Relaxed crystal structures

Bi4As2S3 (P4/mmm), relaxed in r2SCAN+rVV10:
{"group": "P4/mmm", "cell": {"a": 3.911, "c": 15.174}, "sites": [["Bi", "1a", 0, 0, 0], ["Bi", "1d", 0.5, 0.5, 0.5], ["Bi", "2g", 0, 0, 0.2563], ["As", "2h", 0.5, 0.5, 0.084], ["S", "1b", 0, 0, 0.5], ["S", "2h", 0.5, 0.5, 0.3116]]}

Bi4As2S3 (Pnma), relaxed in r2SCAN+rVV10:
{"group": "Pnma", "cell": {"a": 20.081, "b": 4.095, "c": 11.575}, "sites": [["Bi", "4c", 0.6297, 0.25, 0.8886], ["Bi", "4c", 0.7054, 0.75, 0.1686], ["Bi", "4c", 0.5181, 0.25, 0.2168], ["Bi", "4c", 0.6018, 0.75, 0.4887], ["As", "4c", 0.6397, 0.25, 0.3206], ["As", "4c", 0.4804, 0.75, 0.3745], ["S", "4c", 0.6727, 0.75, 0.7574], ["S", "4c", 0.7375, 0.25, 0.0087], ["S", "4c", 0.5894, 0.75, 0.0637]]}

BiAs (Pnma), no spin, relaxed in r2SCAN+rVV10:
{"group": "Pnma", "cell": {"a": 12.025, "b": 4.189, "c": 4.358}, "sites": [["Bi", "4c", 0.1314, 0.25, 0.2835], ["As", "4c", 0.8721, 0.25, 0.282]]}

Bi4As2S3 (P3m1), relaxed in r2SCAN+rVV10:
{"group": "P3m1", "cell": {"a": 4.087, "c": 16.857}, "sites": [["S", "1a", 0, 0, 0], ["Bi", "1b", "1/3", "2/3", 0.1113], ["S", "1c", "2/3", "1/3", 0.1928], ["As", "1a", 0, 0, 0.3368], ["Bi", "1b", "1/3", "2/3", 0.4235], ["As", "1c", "2/3", "1/3", 0.5711], ["Bi", "1a", 0, 0, 0.6588], ["S", "1b", "1/3", "2/3", 0.8111], ["Bi", "1c", "2/3", "1/3", 0.8971]]}

Bi4As2S3 (P-3m1), relaxed in r2SCAN+rVV10:
{"group": "P-3m1", "cell": {"a": 4.091, "c": 134.392}, "sites": [["S", "2d", "1/3", "2/3", 0.0102], ["Bi", "2c", 0, 0, 0.0205], ["S", "2d", "2/3", "1/3", 0.0342], ["Bi", "2d", "1/3", "2/3", 0.0478], ["S", "2c", 0, 0, 0.0581], ["S", "2d", "2/3", "1/3", 0.0784], ["Bi", "2d", "1/3", "2/3", 0.0888], ["S", "2c", 0, 0, 0.1024], ["Bi", "2d", "2/3", "1/3", 0.116], ["S", "2d", "1/3", "2/3", 0.1264], ["S", "2c", 0, 0, 0.1466], ["Bi", "2d", "2/3", "1/3", 0.1569], ["S", "2d", "1/3", "2/3", 0.1707], ["Bi", "2c", 0, 0, 0.1842], ["S", "2d", "2/3", "1/3", 0.1946], ["S", "2d", "1/3", "2/3", 0.2148], ["Bi", "2c", 0, 0, 0.2248], ["S", "2d", "2/3", "1/3", 0.2389], ["Bi", "2d", "1/3", "2/3", 0.2516], ["S", "2c", 0, 0, 0.2625], ["Bi", "2d", "2/3", "1/3", 0.2808], ["As", "2d", "1/3", "2/3", 0.2918], ["Bi", "2c", 0, 0, 0.3097], ["As", "2d", "2/3", "1/3", 0.3206], ["Bi", "2d", "1/3", "2/3", 0.3382], ["As", "2c", 0, 0, 0.3492], ["Bi", "2d", "2/3", "1/3", 0.3666], ["As", "2d", "1/3", "2/3", 0.3776], ["Bi", "2c", 0, 0, 0.3951], ["As", "2d", "2/3", "1/3", 0.406], ["Bi", "2d", "1/3", "2/3", 0.4235], ["As", "2c", 0, 0, 0.4345], ["Bi", "2d", "2/3", "1/3", 0.4522], ["As", "2d", "1/3", "2/3", 0.4631], ["Bi", "2c", 0, 0, 0.4811], ["As", "2d", "2/3", "1/3", 0.4921]]}

Bi4As2S3 (C2/m), relaxed in r2SCAN+rVV10:
{"group": "C2/m", "cell": {"a": 21.984, "b": 4.014, "c": 11.227, "beta": 96.14}, "sites": [["Bi", "4i", 0.2556, 0, 0.6711], ["Bi", "4i", 0.3306, 0.5, 0.9832], ["S", "4i", 0.3126, 0.5, 0.5748], ["S", "4i", 0.3566, 0, 0.8292], ["S", "4i", 0.2213, 0.5, 0.8685], ["Bi", "4i", 0.4294, 0, 0.4943], ["As", "4i", 0.4087, 0.5, 0.3266], ["Bi", "4i", 0.517, 0.5, 0.222], ["As", "4i", 0.4636, 0, 0.0759]]}

Bi4As2S3 (C2/m), relaxed in r2SCAN+rVV10:
{"group": "C2/m", "cell": {"a": 65.269, "b": 4.034, "c": 11.165, "beta": 95.98}, "sites": [["Bi", "4i", 0.2521, 0, 0.6756], ["Bi", "4i", 0.2777, 0.5, 0.9839], ["S", "4i", 0.2708, 0.5, 0.5723], ["S", "4i", 0.2869, 0, 0.8309], ["S", "4i", 0.2411, 0.5, 0.8669], ["Bi", "4i", 0.3384, 0, 0.881], ["Bi", "4i", 0.3347, 0.5, 0.2252], ["Bi", "4i", 0.3641, 0.5, 0.605], ["Bi", "4i", 0.309, 0, 0.5018], ["S", "4i", 0.3574, 0.5, 1.0034], ["S", "4i", 0.316, 0, 0.1003], ["S", "4i", 0.3732, 0, 0.7678], ["S", "4i", 0.2998, 0.5, 0.3376], ["S", "4i", 0.3275, 0.5, 0.6729], ["S", "4i", 0.3459, 0, 0.4301], ["Bi", "4i", 0.3951, 0, 0.1239], ["Bi", "4i", 0.4426, 0, 0.1836], ["As", "4i", 0.3881, 0.5, 0.2843], ["As", "4i", 0.453, 0.5, 1.0323], ["Bi", "4i", 0.4248, 0.5, 0.4332], ["Bi", "4i", 0.4189, 0.5, 0.8618], ["As", "4i", 0.4095, 0, 0.5676], ["As", "4i", 0.4369, 0, 0.7365], ["Bi", "4i", 0.4768, 0, 0.4633], ["As", "4i", 0.4672, 0.5, 0.6184], ["Bi", "4i", 0.5019, 0.5, 0.7875], ["As", "4i", 0.4856, 0, 0.9187]]}

Bi4As2S3 (P-3m1), relaxed in HSE06+D3:
{"group": "P-3m1", "cell": {"a": 4.032, "c": 16.225}, "sites": [["S", "1a", 0, 0, 0], ["Bi", "2d", "1/3", "2/3", 0.1099], ["S", "2d", "2/3", "1/3", 0.1965], ["Bi", "2c", 0, 0, 0.3494], ["As", "2d", "1/3", "2/3", 0.4391]]}

Bi4As2S3 (C2/m), relaxed in HSE06+D3:
{"group": "C2/m", "cell": {"a": 21.166, "b": 3.959, "c": 10.975, "beta": 97.2}, "sites": [["Bi", "4i", 0.2538, 0, 0.6722], ["Bi", "4i", 0.3343, 0.5, 0.9915], ["S", "4i", 0.314, 0.5, 0.5783], ["S", "4i", 0.3587, 0, 0.833], ["S", "4i", 0.2211, 0.5, 0.8674], ["Bi", "4i", 0.4275, 0, 0.494], ["As", "4i", 0.4074, 0.5, 0.3223], ["Bi", "4i", 0.5217, 0.5, 0.2276], ["As", "4i", 0.4644, 0, 0.0791]]}

Bi4As2S3 (Pnma), relaxed in r2SCAN+rVV10:
{"group": "Pnma", "cell": {"a": 10.281, "b": 4.045, "c": 24.091}, "sites": [["Bi", "4c", 0.0113, 0.25, 0.0777], ["Bi", "4c", 0.1703, 0.25, 0.5256], ["Bi", "4c", 0.3412, 0.25, 0.8614], ["Bi", "4c", 0.3578, 0.25, 0.2147], ["As", "4c", 0.3252, 0.25, 0.3291], ["As", "4c", 0.4669, 0.25, 0.7609], ["S", "4c", 0.1524, 0.25, 0.976], ["S", "4c", 0.3283, 0.25, 0.6149], ["S", "4c", 0.4676, 0.25, 0.0713]]}

Bi4As2S3 (Pnma), relaxed in HSE06+D3:
{"group": "Pnma", "cell": {"a": 10.128, "b": 4.001, "c": 23.351}, "sites": [["Bi", "4c", 0.0079, 0.25, 0.0799], ["Bi", "4c", 0.1731, 0.25, 0.5263], ["Bi", "4c", 0.3449, 0.25, 0.8624], ["Bi", "4c", 0.3528, 0.25, 0.2111], ["As", "4c", 0.3204, 0.25, 0.3278], ["As", "4c", 0.4729, 0.25, 0.7601], ["S", "4c", 0.1522, 0.25, 0.9748], ["S", "4c", 0.329, 0.25, 0.6178], ["S", "4c", 0.4658, 0.25, 0.0729]]}
